Relaxed point defects in V6C5 (P3112)

Each is one defect in a periodic cell, named by the atoms that it adds and removes. Nearby atoms may have rearranged, and its site needn't be the most stable one. Unless it was free, the lattice is the bulk crystal's, which may come from another functional.

One interstitial H atom (C45HV54), relaxed in r2SCAN with the lattice free:
100
Lattice="-7.6253 -4.4021 0.0001 0 -8.8043 0 12.7086 22.0106 14.2997" pbc="T T T"
C -5.902 -9.278 0.008
C -3.404 -7.837 0.009
C -5.925 -6.358 0.009
C -0.844 -6.355 0.003
C -3.362 -4.879 0.008
C -5.942 -3.438 0.006
C -0.861 -3.435 0.008
C -3.384 -1.955 0.008
C -0.819 -0.478 0.007
V -4.168 -9.404 1.096
V -1.629 -4.996 1.092
V 0.914 -0.594 1.1
V -1.819 -7.826 1.181
V -4.158 -6.234 1.189
V 0.915 -6.248 1.195
V -4.367 -3.427 1.171
V 0.709 -3.426 1.175
V -1.62 -1.837 1.184
C -2.542 -6.343 2.393
C -5.079 -4.881 2.393
C 0.002 -4.877 2.393
C -5.079 -1.941 2.393
C 0.002 -1.945 2.393
C -2.542 -0.479 2.393
H 0.002 1.078 2.393
V -0.706 -3.426 3.611
V -3.463 -1.832 3.597
V 1.623 -1.837 3.601
V -3.255 0.975 3.614
V 1.823 0.978 3.604
V -0.911 2.556 3.591
V -3.454 -5.002 3.689
V -0.91 -0.594 3.685
V 1.633 3.808 3.694
C -1.72 -4.876 4.778
C -1.696 -1.956 4.776
C 0.823 -0.478 4.779
C -1.68 0.964 4.78
C 3.408 0.967 4.777
C 0.848 2.449 4.783
C 3.365 3.925 4.778
C 0.865 5.369 4.777
C 3.387 6.849 4.778
V 0.071 -2.08 5.94
V 2.394 -0.489 5.95
V 0.063 1.09 5.873
V 5.146 1.09 5.86
V 2.614 2.321 5.939
V -0.148 3.913 5.95
V 2.604 5.491 5.866
V 5.156 6.724 5.938
V 4.937 3.912 5.953
C 1.682 0.969 7.16
C -0.858 2.438 7.16
C 4.226 2.437 7.16
C -0.86 5.37 7.16
C 4.223 5.371 7.16
C 1.685 6.839 7.16
V 0.776 2.315 8.367
V 0.779 5.498 8.377
V 5.862 5.499 8.377
V 3.318 6.718 8.366
V 3.32 9.901 8.376
V 5.86 11.12 8.365
V 3.517 3.908 8.454
V 0.976 8.31 8.455
V 6.06 8.31 8.454
C 2.543 2.462 9.543
C 2.543 5.349 9.543
C 5.085 6.864 9.543
C 2.543 8.309 9.543
C 7.627 8.309 9.543
C 5.085 9.751 9.542
C 7.627 11.267 9.542
C 5.085 12.711 9.543
C 7.627 14.154 9.544
V 4.111 8.31 10.631
V 9.195 8.31 10.631
V 6.652 12.712 10.631
V 4.308 5.498 10.708
V 6.852 6.718 10.72
V 6.85 9.902 10.708
V 4.311 11.12 10.718
V 9.394 11.12 10.719
V 9.392 14.303 10.709
C 3.402 6.839 11.925
C 3.405 9.773 11.925
C 8.489 9.773 11.926
C 5.945 11.242 11.926
C 5.947 14.174 11.926
C 8.486 15.643 11.925
V 7.556 11.126 13.148
V 5.235 12.717 13.136
V 10.318 12.718 13.135
V 5.016 15.529 13.145
V 10.098 15.528 13.146
V 7.775 17.118 13.132
V 5.023 9.894 13.212
V 7.566 14.296 13.225
V 10.108 18.697 13.219

Cu in place of one V atom (C45CuV53), relaxed in r2SCAN:
99
Lattice="-7.6242 -4.4018 0 7.6242 -4.4018 0 0 0 14.3" pbc="T T T"
C -0.833 -6.357 0
C -3.352 -4.882 -0.001
C 1.729 -4.874 0
C -5.934 -3.432 0.015
C -0.854 -3.435 0.004
C 1.707 -1.956 -0.001
V -1.62 -5.006 1.092
V 3.476 -4.983 1.065
V 0.939 -0.604 1.101
V -4.14 -6.246 1.161
V 0.949 -6.223 1.186
V -4.355 -3.424 1.183
V 0.714 -3.425 1.167
V 5.802 -3.426 1.159
V -1.61 -1.828 1.182
C -2.535 -6.347 2.375
C 2.549 -6.323 2.364
C -5.072 -4.899 2.365
C 0.004 -4.88 2.389
C 5.087 -4.872 2.377
C 0.004 -1.935 2.389
Cu 1.613 -7.82 3.513
V 4.15 -6.251 3.573
V -0.939 -6.217 3.606
V -0.712 -3.425 3.6
V 4.378 -3.421 3.592
V 1.624 -1.826 3.589
V -3.463 -4.965 3.677
V 1.628 -5.003 3.689
V -0.919 -0.609 3.696
C -4.25 -6.338 4.762
C 0.814 -6.328 4.787
C -1.728 -4.866 4.776
C 3.357 -4.888 4.761
C -4.194 -3.437 4.774
C 0.859 -3.437 4.771
C 5.941 -3.43 4.767
C -1.698 -1.96 4.775
C 0.787 -0.506 4.787
V 2.6 -3.306 5.849
V 0.056 -7.698 5.863
V -2.479 -6.477 5.936
V 2.62 -6.515 5.898
V -5.251 -4.886 5.919
V 4.921 -4.893 5.944
V -2.461 -3.315 5.876
V 0.059 -2.099 5.949
V -0.16 -4.873 5.961
C 1.676 -7.832 7.142
C 4.218 -6.366 7.148
C 4.216 -3.433 7.147
C -0.866 -6.362 7.157
C -0.866 -3.43 7.172
C 1.683 -1.965 7.151
V 3.315 -2.079 8.349
V -1.766 -7.706 8.364
V 0.773 -6.484 8.36
V -6.651 -4.894 8.443
V 3.511 -4.893 8.444
V -4.307 -3.303 8.366
V 0.782 -3.305 8.372
V -1.768 -2.082 8.363
V -1.569 -4.895 8.451
C 0.001 -7.854 9.533
C -2.539 -6.341 9.535
C 2.542 -6.34 9.533
C -5.083 -4.895 9.53
C 0 -4.898 9.536
C 5.08 -4.895 9.534
C -2.542 -3.451 9.536
C 2.545 -3.448 9.534
C 0.001 -1.938 9.535
V -3.518 -4.893 10.621
V 1.569 -4.894 10.624
V 6.651 -4.893 10.621
V 1.766 -7.706 10.7
V -0.771 -6.487 10.715
V -0.776 -3.301 10.702
V 4.309 -3.302 10.699
V -3.316 -2.083 10.714
V 1.767 -2.083 10.71
C -1.672 -7.835 11.916
C -4.218 -6.363 11.916
C 0.867 -6.367 11.919
C -4.216 -3.434 11.919
C 0.866 -3.433 11.917
C -1.678 -1.966 11.917
V -2.6 -6.476 13.128
V 2.478 -6.482 13.136
V -4.929 -4.889 13.123
V 0.157 -4.891 13.122
V 5.238 -4.892 13.119
V -0.062 -2.078 13.136
V -0.05 -7.717 13.218
V -2.597 -3.315 13.22
V 2.49 -3.312 13.207
C 4.233 -3.432 14.288
C -3.372 -1.949 14.297
C -0.812 -0.477 14.298

Cu in place of one C atom (C44CuV54), relaxed in r2SCAN:
99
Lattice="-7.6242 -4.4018 0 7.6242 -4.4018 0 0 0 14.3" pbc="T T T"
V -1.637 -4.982 1.06
V 3.451 -4.996 1.085
V -4.355 -3.428 1.14
V 0.914 -0.6 1.079
V -4.17 -6.246 1.151
V 0.919 -6.239 1.189
V 0.715 -3.421 1.161
V 5.789 -3.426 1.16
V -1.62 -1.83 1.175
C -2.591 -6.335 2.349
C -5.056 -4.914 2.35
C 2.547 -6.352 2.375
C -0.013 -4.877 2.373
C 5.087 -4.884 2.378
C -0.005 -1.942 2.377
V -1.053 -6.213 3.48
V 1.757 -4.785 3.511
V -5.712 -3.531 3.506
V 4.155 -6.235 3.591
V -0.704 -3.435 3.606
V 4.345 -3.437 3.59
V 1.626 -1.863 3.578
V -3.457 -5.004 3.676
V -0.907 -0.591 3.67
C -1.679 -7.827 4.751
Cu 0.833 -6.35 4.767
C -6.791 -4.878 4.753
C -1.728 -4.871 4.767
C 3.371 -4.885 4.78
C -4.207 -3.44 4.767
C 0.856 -3.436 4.782
C -1.696 -1.954 4.753
C 3.386 -1.957 4.78
V -2.46 -6.477 5.927
V -5.23 -4.882 5.942
V -2.478 -3.308 5.857
V 2.6 -3.321 5.863
V 0.067 -2.045 5.944
V -0.06 -7.933 6.022
V 2.743 -6.493 6.027
V 4.968 -4.878 5.955
V -0.229 -4.785 6.053
C -0.866 -6.354 7.16
C -5.933 -3.432 7.158
C -0.892 -3.392 7.184
C 4.22 -3.427 7.156
C -3.355 -1.968 7.183
C 1.69 -1.963 7.156
V 0.78 -6.48 8.344
V -1.763 -7.712 8.372
V -6.655 -4.893 8.448
V -4.291 -3.318 8.393
V 0.779 -3.3 8.374
V -1.758 -2.07 8.382
V 3.316 -2.084 8.358
V -1.587 -4.895 8.474
V 3.518 -4.893 8.454
C 0.006 -7.846 9.541
C -2.541 -6.338 9.542
C 2.543 -6.341 9.54
C -5.084 -4.892 9.539
C -0.004 -4.895 9.543
C 5.08 -4.887 9.55
C 2.542 -3.45 9.537
C 0.007 -1.935 9.549
C -2.537 -3.443 9.552
V -3.518 -4.892 10.625
V 1.568 -4.894 10.623
V 6.652 -4.892 10.63
V 1.762 -7.703 10.702
V -0.775 -6.485 10.715
V -0.777 -3.301 10.708
V 4.304 -3.302 10.704
V -3.318 -2.077 10.724
V 1.765 -2.083 10.717
C 0.858 -6.365 11.917
C -4.223 -3.431 11.917
C 0.864 -3.434 11.917
C 5.947 -3.433 11.917
C -1.683 -1.962 11.918
C 3.399 -1.963 11.915
V -2.613 -6.48 13.126
V 2.469 -6.478 13.131
V -4.944 -4.892 13.109
V 0.146 -4.89 13.118
V 5.228 -4.889 13.116
V -0.071 -2.077 13.129
V -0.06 -7.714 13.21
V -2.605 -3.311 13.209
V 2.48 -3.314 13.203
C -0.846 -6.353 14.291
C 4.236 -6.356 14.294
C -3.37 -4.885 14.281
C 1.715 -4.886 14.292
C -5.944 -3.434 14.294
C -0.864 -3.434 14.291
C 4.221 -3.441 14.284
C 1.689 -1.956 14.283
C -0.824 -0.476 14.296

In in place of one V atom (C45InV53), relaxed in r2SCAN:
99
Lattice="-7.6242 -4.4018 0 7.6242 -4.4018 0 0 0 14.3" pbc="T T T"
V -4.126 -6.256 1.149
V 0.96 -6.184 1.144
V -1.612 -5.002 1.086
V 3.489 -4.984 1.058
V -4.32 -3.43 1.146
V 0.949 -0.634 1.054
V 0.721 -3.422 1.16
V 5.811 -3.427 1.16
V -1.602 -1.831 1.178
C 2.603 -6.27 2.332
C -5.017 -4.948 2.339
C -2.53 -6.347 2.376
C 0.005 -4.868 2.386
C 5.092 -4.871 2.378
C 0.007 -1.948 2.386
In 1.246 -7.827 3.265
V -0.967 -6.186 3.619
V 4.149 -6.245 3.58
V -0.723 -3.422 3.606
V 4.371 -3.42 3.6
V 1.63 -1.877 3.598
V -3.468 -4.97 3.688
V 1.63 -4.962 3.709
V -0.952 -0.634 3.712
C -4.249 -6.346 4.775
C -1.745 -4.852 4.798
C 3.358 -4.884 4.774
C -4.212 -3.437 4.773
C 0.851 -3.436 4.787
C 5.932 -3.431 4.785
C -1.714 -1.978 4.794
C 0.81 -6.269 4.863
C 0.772 -0.563 4.854
V 0.044 -7.687 5.91
V -2.489 -6.476 5.944
V 2.622 -6.518 5.908
V -5.246 -4.89 5.94
V -2.478 -3.319 5.89
V 2.6 -3.307 5.87
V -0.175 -4.869 5.968
V 4.917 -4.896 5.955
V 0.055 -2.105 5.959
C 1.677 -7.831 7.157
C -0.873 -6.356 7.173
C 4.215 -6.365 7.16
C -0.876 -3.43 7.194
C 4.215 -3.434 7.158
C 1.681 -1.968 7.163
V -1.766 -7.709 8.373
V 0.774 -6.481 8.373
V -4.305 -3.305 8.372
V 0.781 -3.306 8.378
V -1.768 -2.079 8.373
V 3.318 -2.079 8.357
V -6.651 -4.895 8.452
V -1.569 -4.895 8.461
V 3.512 -4.893 8.453
C 0.004 -7.853 9.54
C -2.538 -6.343 9.54
C 2.544 -6.34 9.536
C -5.08 -4.895 9.534
C 0.002 -4.897 9.542
C 5.083 -4.893 9.54
C -2.54 -3.449 9.542
C 2.548 -3.45 9.539
C 0.004 -1.937 9.54
V -3.511 -4.893 10.619
V 1.573 -4.894 10.624
V 6.657 -4.893 10.624
V 1.77 -7.707 10.701
V -0.767 -6.485 10.718
V -0.773 -3.303 10.702
V 4.313 -3.304 10.703
V -3.312 -2.081 10.716
V 1.771 -2.081 10.71
C -1.662 -7.836 11.914
C -4.206 -6.361 11.91
C 0.873 -6.365 11.915
C -4.209 -3.433 11.914
C 0.873 -3.433 11.91
C -1.67 -1.966 11.913
V -2.583 -6.469 13.122
V 2.49 -6.478 13.124
V -4.914 -4.892 13.11
V 0.163 -4.886 13.112
V 5.251 -4.891 13.117
V -0.055 -2.081 13.126
V -0.04 -7.714 13.211
V -2.586 -3.316 13.211
V 2.509 -3.318 13.192
C -0.82 -6.354 14.296
C -3.337 -4.886 14.285
C 1.75 -4.855 14.273
C -5.916 -3.433 14.294
C -0.847 -3.434 14.296
C 4.257 -3.432 14.273
C 1.725 -1.974 14.276
C -3.358 -1.947 14.286
C -0.8 -0.479 14.294

In in place of one C atom (C44InV54), relaxed in r2SCAN:
99
Lattice="-7.6242 -4.4018 0 7.6242 -4.4018 0 0 0 14.3" pbc="T T T"
V -1.643 -4.977 1.037
V -4.181 -6.267 1.119
V 3.449 -4.997 1.079
V -4.348 -3.433 1.121
V 5.782 -3.431 1.146
V 0.914 -0.607 1.065
V 0.916 -6.245 1.187
V 0.716 -3.421 1.157
V -1.621 -1.829 1.17
C -2.634 -6.342 2.313
C -5.041 -4.955 2.312
C 2.561 -6.355 2.361
C -0.027 -4.87 2.358
C 5.091 -4.883 2.371
C -0.006 -1.939 2.37
V -1.132 -6.188 3.416
V 1.841 -4.643 3.393
V -5.653 -3.59 3.445
V 4.167 -6.236 3.59
V -0.71 -3.425 3.606
V 4.335 -3.441 3.582
V 1.627 -1.874 3.572
V -3.461 -5.008 3.675
V -0.905 -0.589 3.664
C -1.68 -7.827 4.756
In 0.835 -6.351 4.767
C -6.788 -4.88 4.756
C -1.734 -4.868 4.767
C 3.373 -4.887 4.777
C -4.202 -3.443 4.767
C 0.855 -3.435 4.778
C -1.693 -1.95 4.751
C 3.384 -1.961 4.783
V -2.472 -6.476 5.927
V -5.223 -4.892 5.943
V -2.476 -3.303 5.858
V 2.599 -3.323 5.869
V 4.978 -4.874 5.961
V 0.064 -2.034 5.951
V -0.141 -8.076 6.14
V 2.824 -6.515 6.089
V -0.29 -4.729 6.117
C -0.879 -6.345 7.176
C -5.923 -3.442 7.172
C -0.908 -3.352 7.22
C 4.217 -3.427 7.163
C -3.313 -1.961 7.221
C 1.692 -1.967 7.162
V 0.784 -6.475 8.347
V -1.762 -7.713 8.376
V -4.284 -3.322 8.412
V 0.779 -3.292 8.387
V 3.315 -2.084 8.364
V -1.746 -2.049 8.414
V -6.655 -4.89 8.455
V -1.594 -4.892 8.496
V 3.524 -4.89 8.468
C 0.009 -7.842 9.549
C 2.546 -6.34 9.547
C -5.079 -4.893 9.547
C 2.541 -3.449 9.541
C -2.544 -6.334 9.553
C -0.004 -4.893 9.552
C 5.082 -4.878 9.566
C -2.534 -3.437 9.57
C 0.014 -1.929 9.566
V -3.515 -4.887 10.631
V 1.57 -4.893 10.626
V 6.656 -4.889 10.641
V 1.762 -7.703 10.704
V -0.773 -6.485 10.717
V -0.776 -3.3 10.717
V 4.304 -3.3 10.708
V -3.32 -2.071 10.734
V 1.766 -2.082 10.722
C -1.676 -7.834 11.917
C 0.857 -6.364 11.917
C -4.225 -3.43 11.917
C 0.863 -3.435 11.916
C -1.684 -1.962 11.919
C 3.399 -1.963 11.914
V -2.613 -6.482 13.117
V 2.469 -6.478 13.129
V -4.949 -4.893 13.099
V 0.147 -4.892 13.116
V 5.227 -4.891 13.111
V -0.073 -2.077 13.125
V -0.06 -7.717 13.208
V -2.608 -3.316 13.202
V 2.479 -3.32 13.192
C -0.847 -6.354 14.282
C -3.373 -4.891 14.264
C 1.713 -4.89 14.284
C -5.944 -3.437 14.286
C -0.869 -3.433 14.28
C 4.219 -3.45 14.268
C -3.385 -1.958 14.286
C 1.682 -1.962 14.267
C -0.825 -0.476 14.292

P in place of one V atom (C45PV53), relaxed in r2SCAN:
99
Lattice="-7.6242 -4.4018 0 7.6242 -4.4018 0 0 0 14.3" pbc="T T T"
C 4.236 -6.35 0
V -1.652 -4.96 1.016
V 0.936 -6.22 1.149
V 3.451 -4.993 1.097
V 5.773 -3.431 1.14
V 0.915 -0.598 1.094
V -4.174 -6.234 1.171
V -4.377 -3.418 1.17
V 0.713 -3.413 1.16
V -1.623 -1.823 1.182
C -2.521 -6.319 2.393
C 2.529 -6.341 2.391
C -5.092 -4.876 2.382
C -0.028 -4.88 2.386
C 5.088 -4.868 2.391
C 0.006 -1.924 2.382
P -1.05 -5.989 3.367
V 4.17 -6.244 3.586
V 4.332 -3.452 3.617
V -5.771 -3.421 3.624
V -0.687 -3.385 3.61
V 1.625 -1.833 3.592
V -3.494 -4.993 3.687
V 1.671 -4.985 3.704
V -0.924 -0.604 3.702
C -1.668 -4.935 4.704
C 0.86 -6.351 4.78
C -6.803 -4.868 4.773
C 3.371 -4.895 4.785
C 5.923 -3.458 4.784
C -4.204 -3.441 4.778
C 0.875 -3.436 4.782
C -1.697 -1.961 4.777
C 3.387 -1.963 4.783
V 0.081 -7.714 5.875
V -2.466 -6.515 5.943
V 2.633 -6.485 5.946
V -2.475 -3.324 5.862
V 2.603 -3.32 5.873
V 0.074 -2.084 5.944
V -5.223 -4.901 5.956
V -0.11 -4.896 5.97
V 4.932 -4.918 5.961
C -0.854 -6.374 7.149
C -5.939 -3.44 7.159
C -0.861 -3.442 7.153
C 4.224 -3.446 7.162
C -3.39 -1.986 7.165
C 1.686 -1.967 7.158
V -1.758 -7.716 8.374
V 0.781 -6.49 8.36
V -1.569 -4.903 8.446
V 3.518 -4.901 8.449
V -4.304 -3.313 8.375
V 0.781 -3.314 8.367
V -1.76 -2.097 8.36
V 3.321 -2.089 8.36
V -6.651 -4.903 8.452
C 0.002 -7.859 9.537
C -2.54 -6.346 9.535
C 2.542 -6.345 9.535
C -5.084 -4.902 9.539
C -0.002 -4.9 9.536
C 5.084 -4.9 9.537
C -2.539 -3.459 9.537
C 2.544 -3.456 9.535
C 0.002 -1.945 9.536
V -3.516 -4.898 10.625
V 1.567 -4.898 10.621
V 6.65 -4.897 10.623
V 1.763 -7.708 10.701
V -0.776 -6.489 10.712
V -0.778 -3.306 10.702
V 4.304 -3.307 10.7
V -3.316 -2.086 10.714
V 1.766 -2.088 10.713
C 0.859 -6.365 11.915
C -4.222 -3.432 11.915
C 0.864 -3.432 11.916
C 5.944 -3.434 11.915
C -1.683 -1.963 11.916
C 3.396 -1.965 11.916
V -2.615 -6.474 13.126
V 2.474 -6.471 13.129
V -4.944 -4.886 13.119
V 0.143 -4.885 13.114
V 5.222 -4.888 13.119
V -0.069 -2.068 13.132
V -0.062 -7.712 13.21
V -2.606 -3.306 13.21
V 2.479 -3.31 13.213
C 1.678 -7.828 14.298
C -0.845 -6.355 14.296
C -3.38 -4.873 14.285
C 1.724 -4.874 14.292
C 6.798 -4.873 14.298
C -0.86 -3.417 14.285
C 4.214 -3.437 14.292
C 1.695 -1.948 14.297

P in place of one C atom (C44PV54), relaxed in r2SCAN:
99
Lattice="-7.6242 -4.4018 0 7.6242 -4.4018 0 0 0 14.3" pbc="T T T"
V -1.629 -5.003 1.075
V 3.453 -5.001 1.082
V 0.718 -3.426 1.143
V 0.907 -0.593 1.062
V -4.171 -6.245 1.152
V 0.924 -6.235 1.169
V -4.381 -3.424 1.153
V 5.789 -3.429 1.16
V -1.623 -1.83 1.162
C -5.136 -4.878 2.342
C -2.559 -6.359 2.359
C 2.546 -6.344 2.375
C 0.018 -4.877 2.365
C 5.081 -4.887 2.372
C 0.012 -1.916 2.35
V -0.843 -6.367 3.489
V -0.621 -3.361 3.55
V 4.161 -6.233 3.588
V -3.594 -5.05 3.576
V -5.807 -3.417 3.598
V 4.37 -3.443 3.595
V 1.611 -1.834 3.588
V 1.643 -5.002 3.669
V -0.908 -0.586 3.666
C 0.857 -6.364 4.767
P -1.753 -4.857 4.767
C 3.367 -4.878 4.762
C 5.955 -3.46 4.761
C -4.233 -3.425 4.767
C 0.891 -3.427 4.773
C 3.366 -1.981 4.763
C -1.685 -1.925 4.771
C 0.825 -0.476 4.771
V 0.071 -7.726 5.864
V 2.597 -6.468 5.935
V -5.229 -4.889 5.946
V 4.935 -4.88 5.945
V 2.595 -3.322 5.867
V 0.084 -2.063 5.938
V -2.483 -6.585 5.983
V 0.009 -4.89 6.045
V -2.507 -3.167 5.957
C -0.85 -6.38 7.168
C 4.198 -6.319 7.191
C 4.206 -3.454 7.183
C -5.94 -3.434 7.158
C -0.855 -3.408 7.174
C 1.69 -1.957 7.161
V -1.756 -7.712 8.39
V 0.779 -6.486 8.364
V -4.308 -3.298 8.38
V 0.781 -3.299 8.373
V -1.76 -2.069 8.381
V 3.315 -2.081 8.371
V -6.65 -4.892 8.451
V -1.565 -4.891 8.458
V 3.508 -4.891 8.471
C 0 -7.855 9.542
C -2.54 -6.337 9.542
C 2.538 -6.341 9.548
C -5.082 -4.892 9.539
C -0.002 -4.894 9.544
C -2.54 -3.449 9.543
C 2.538 -3.446 9.548
C 0 -1.933 9.542
C 5.079 -4.891 9.551
V -3.514 -4.892 10.625
V 1.565 -4.892 10.63
V 6.65 -4.892 10.63
V 1.76 -7.709 10.706
V -0.776 -6.485 10.717
V -0.78 -3.301 10.704
V 4.303 -3.3 10.707
V -3.32 -2.082 10.722
V 1.763 -2.077 10.718
C -4.225 -6.362 11.916
C 0.857 -6.364 11.917
C -4.22 -3.432 11.917
C 0.859 -3.431 11.916
C 5.942 -3.431 11.918
C -1.686 -1.964 11.918
V -2.614 -6.478 13.13
V 2.473 -6.474 13.127
V -4.939 -4.888 13.112
V 0.145 -4.889 13.116
V 5.222 -4.89 13.115
V -0.073 -2.077 13.126
V -0.063 -7.713 13.204
V -2.603 -3.315 13.208
V 2.479 -3.313 13.203
C 1.677 -7.831 14.285
C -0.846 -6.355 14.289
C -3.366 -4.88 14.29
C 1.72 -4.876 14.291
C 6.795 -4.877 14.285
C -0.865 -3.436 14.292
C 4.215 -3.435 14.291
C -3.387 -1.956 14.295
C 1.693 -1.953 14.282

Ta in place of one V atom (C45TaV53), relaxed in r2SCAN:
99
Lattice="-7.6242 -4.4018 0 7.6242 -4.4018 0 0 0 14.3" pbc="T T T"
C -0.844 -6.357 -0.001
C -5.947 -3.434 -0.001
V -1.629 -5 1.085
V 3.454 -5.002 1.085
V 0.914 -0.6 1.083
V -4.161 -6.232 1.172
V 0.921 -6.234 1.174
V -4.374 -3.426 1.163
V 0.707 -3.426 1.163
V 5.789 -3.426 1.161
V -1.621 -1.832 1.173
C -2.548 -6.342 2.374
C 2.54 -6.344 2.376
C -5.08 -4.884 2.374
C -0.002 -4.88 2.376
C 5.075 -4.883 2.373
C -0.001 -1.948 2.373
V -0.935 -6.227 3.576
V 4.158 -6.237 3.583
V -5.78 -3.433 3.588
V -0.711 -3.43 3.596
V 4.341 -3.427 3.584
V 1.634 -1.86 3.572
V -3.455 -4.999 3.667
V 1.633 -4.99 3.664
V -0.925 -0.617 3.651
C 0.852 -6.341 4.75
C 5.889 -3.43 4.723
C 0.853 -0.523 4.722
C -1.725 -4.872 4.76
C 3.357 -4.881 4.761
C -4.213 -3.435 4.76
C 0.863 -3.441 4.761
C -1.702 -1.962 4.755
C 3.381 -1.961 4.759
Ta 0.021 -7.782 5.915
V -2.509 -6.459 5.929
V 2.629 -6.476 5.931
V -5.193 -4.911 5.942
V -0.154 -4.874 5.943
V 4.928 -4.886 5.939
V -2.479 -3.31 5.854
V 2.597 -3.321 5.857
V 0.077 -2.083 5.926
C -0.888 -6.312 7.187
C -5.885 -3.431 7.187
C -0.863 -3.423 7.155
C 4.212 -3.43 7.153
C -3.391 -1.959 7.155
C 1.689 -1.97 7.152
V -1.772 -7.696 8.378
V 0.786 -6.471 8.386
V 3.518 -4.89 8.45
V -4.29 -3.298 8.381
V 0.78 -3.299 8.371
V -1.763 -2.081 8.362
V 3.316 -2.083 8.361
V -6.641 -4.893 8.456
V -1.568 -4.884 8.459
C 0.004 -7.849 9.547
C -2.543 -6.332 9.545
C 2.547 -6.335 9.544
C -5.076 -4.893 9.543
C 0.002 -4.888 9.544
C 5.085 -4.888 9.537
C 2.542 -3.451 9.539
C -2.535 -3.441 9.549
C 0.004 -1.933 9.538
V -3.511 -4.889 10.628
V 1.57 -4.891 10.628
V 6.653 -4.89 10.624
V 1.766 -7.703 10.708
V -0.776 -6.482 10.721
V -0.775 -3.298 10.704
V 4.304 -3.301 10.706
V -3.317 -2.076 10.719
V 1.768 -2.082 10.718
C -1.679 -7.833 11.919
C -4.223 -6.363 11.92
C 0.86 -6.364 11.921
C -4.219 -3.428 11.921
C 0.864 -3.43 11.92
C -1.68 -1.96 11.919
V -2.61 -6.478 13.133
V 2.471 -6.478 13.136
V -4.936 -4.888 13.12
V 0.145 -4.889 13.12
V 5.229 -4.888 13.119
V -0.07 -2.075 13.133
V -0.06 -7.715 13.212
V -2.601 -3.311 13.211
V 2.481 -3.312 13.212
C -3.363 -4.876 14.295
C 1.718 -4.878 14.297
C -0.864 -3.434 14.296
C 4.219 -3.434 14.297
C -3.386 -1.955 14.297
C 1.698 -1.955 14.297
C -0.822 -0.475 14.297

Ta in place of one C atom (C44TaV54), relaxed in r2SCAN:
99
Lattice="-7.6242 -4.4018 0 7.6242 -4.4018 0 0 0 14.3" pbc="T T T"
C 1.68 -7.789 0.006
C -0.836 -6.342 0.009
C 6.803 -4.826 0.042
C 4.208 -3.397 0.022
C 1.719 -1.93 0.024
C 4.161 -6.198 0.139
C -0.715 -3.387 0.15
V 0.93 -0.557 1.125
V -4.151 -6.186 1.161
V 0.911 -6.221 1.174
V -1.588 -4.992 1.152
V 3.394 -4.877 1.168
V -4.402 -3.364 1.192
V 0.811 -3.399 1.209
V 5.793 -3.379 1.177
V -1.575 -1.715 1.308
C -2.546 -6.311 2.392
C 2.523 -6.314 2.407
C -5.077 -4.852 2.391
C 0.01 -4.864 2.403
C 5.076 -4.821 2.424
C 0.032 -1.904 2.421
V -0.928 -6.217 3.595
V 4.154 -6.215 3.6
V -5.803 -3.406 3.602
V -0.717 -3.406 3.607
V 4.357 -3.396 3.604
V 1.623 -1.817 3.598
V -3.463 -4.982 3.681
V 1.615 -4.99 3.68
V -0.917 -0.571 3.711
C -1.694 -7.823 4.768
C -4.251 -6.344 4.764
C 0.83 -6.348 4.767
C -6.811 -4.869 4.768
C -1.732 -4.869 4.767
C 3.352 -4.873 4.766
C -4.236 -3.424 4.767
C 0.845 -3.426 4.765
C -1.714 -1.95 4.769
V 2.578 -3.322 5.822
V 0.047 -7.707 5.853
V -2.492 -6.48 5.926
V 2.59 -6.477 5.931
V -5.248 -4.892 5.933
V -0.163 -4.891 5.938
V 4.927 -4.899 5.936
V -2.5 -3.313 5.853
V 0.037 -2.075 5.93
C 1.646 -7.832 7.126
C -0.865 -6.38 7.13
C 4.206 -3.477 7.113
C -0.891 -3.444 7.141
C -3.419 -1.981 7.142
C 1.63 -1.985 7.11
V 3.24 -2.18 8.226
V 5.891 -3.405 8.324
V -4.371 -3.31 8.341
V 0.76 -6.482 8.359
V -1.553 -4.932 8.381
V 3.488 -4.929 8.408
V 0.74 -3.327 8.356
V -1.801 -2.116 8.372
V 0.838 -0.501 8.365
C -2.507 -6.491 9.384
C -5.259 -4.906 9.394
C -0.015 -7.863 9.55
C 2.503 -6.364 9.528
C -0.008 -4.908 9.524
C 5.072 -4.925 9.509
C 2.498 -3.479 9.491
C -0.036 -1.946 9.511
C -2.615 -3.504 9.575
V -3.606 -5.185 10.116
V 1.586 -4.914 10.629
V 1.688 -7.764 10.676
V -0.807 -6.465 10.72
V 4.238 -6.324 10.661
V 6.632 -4.923 10.652
V 4.265 -3.371 10.678
V -0.734 -3.318 10.699
V 1.719 -2.067 10.675
C -4.196 -6.242 11.843
C 0.872 -6.373 11.917
Ta -2.924 -4.181 11.917
C 0.869 -3.411 11.924
C 5.93 -3.449 11.909
C -1.775 -2.049 11.99
V -2.576 -6.508 13.134
V 0.113 -4.872 13.113
V -0.034 -7.72 13.204
V 2.485 -6.384 13.158
V -5.112 -4.91 13.172
V 5.191 -4.857 13.158
V 2.496 -3.282 13.181
V -0.031 -2.008 13.155
V -2.396 -3.089 13.717
C 1.719 -4.859 14.283
C -3.356 -4.787 14.259
